Relaxed structures: In0.125Ga0.875As0.625Sb0.375/Al0.5Ga0.5As0.375Sb0.625 on InP(001)

Each layer is strained to the substrate's lattice, and an alloy is one quasirandom cell.

A superlattice of the two layers (Al14As24Ga32In2Sb24), relaxed in r2SCAN:
96
Lattice="8.3226 0 0 0 8.3226 0 0 0 35.6817" pbc="T T T"
Ga 8.31 0 0.779
Ga 4.176 8.313 0.793
Ga 0.01 4.154 0.889
Ga 4.154 4.163 0.9
As 2.071 0 2.158
As 6.254 8.321 2.154
As 2.07 4.151 2.291
As 6.255 4.151 2.252
Ga 6.306 6.275 3.537
Ga 2.079 2.023 3.629
Ga 6.248 2.032 3.579
Ga 2.005 6.286 3.59
As 4.198 1.977 4.978
As 8.293 1.982 4.973
As 8.286 6.343 4.979
Sb 4.186 6.32 5.059
In 8.251 4.161 6.45
Ga 8.24 0.009 6.455
Ga 4.269 0.117 6.578
In 4.26 4.024 6.593
Sb 2.055 0.049 8.013
As 6.291 0.042 8.007
Sb 2.046 4.124 8.205
As 6.303 4.13 8.194
Ga 6.254 6.288 9.432
Ga 6.347 2.042 9.542
Ga 2.088 6.301 9.595
Ga 1.957 2.028 9.719
Sb 4.189 2.047 11.093
As 8.274 2.046 11.106
Sb 4.206 6.276 11.095
Sb 8.291 6.276 11.088
Ga 8.298 4.06 12.529
Ga 8.301 0.101 12.605
Ga 4.181 4.155 12.632
Ga 4.178 0.006 12.709
As 2.042 4.13 13.937
As 2.044 0.032 14.018
As 6.275 0.035 14.034
As 6.277 4.13 13.972
Ga 1.967 6.21 15.31
Ga 6.349 6.226 15.303
Ga 2.069 2.115 15.41
Ga 6.25 2.101 15.412
As 4.169 2.127 16.787
As 8.312 2.11 16.805
Sb 4.169 6.223 16.75
As 8.307 6.211 16.789
Al 8.302 8.321 18.112
Al 4.173 0.111 18.185
Al 8.246 4.16 18.214
Ga 4.222 4.093 18.283
Sb 2.059 0.008 19.719
As 6.254 4.145 19.699
Sb 6.256 0.008 19.77
Sb 2.068 4.155 19.786
Al 6.248 2.218 21.233
Al 6.237 6.098 21.213
Al 2.074 2.048 21.347
Ga 2.089 6.274 21.324
Sb 4.188 2.098 22.894
Sb 8.291 2.096 22.874
Sb 4.183 6.223 22.881
Sb 8.302 6.225 22.863
Al 8.193 0.01 24.451
Ga 0.096 4.152 24.454
Ga 4.053 4.166 24.494
Ga 4.279 8.318 24.466
Sb 2.073 0.003 25.925
As 2.053 4.141 25.947
Sb 6.255 4.153 25.925
As 6.255 0.024 25.958
Ga 2.076 2.166 27.448
Ga 1.989 6.136 27.389
Ga 6.322 6.324 27.365
Al 6.244 2 27.453
As 4.171 2.11 28.838
As 8.31 2.091 28.84
Sb 4.17 6.232 28.848
As 8.301 6.224 28.836
Al 8.216 4.155 30.246
Al 0.017 8.319 30.182
Al 4.133 0.119 30.276
Ga 4.266 4.08 30.342
Sb 2.051 0.007 31.85
Sb 6.261 0.009 31.804
Sb 2.066 4.147 31.779
As 6.271 4.135 31.79
Al 6.261 2.188 33.305
Al 6.244 6.118 33.272
Al 2.07 2.103 33.413
Ga 2.086 6.211 33.382
Sb 4.189 2.116 34.949
Sb 4.183 6.199 34.93
Sb 8.307 6.198 34.929
Sb 8.3 2.12 34.955
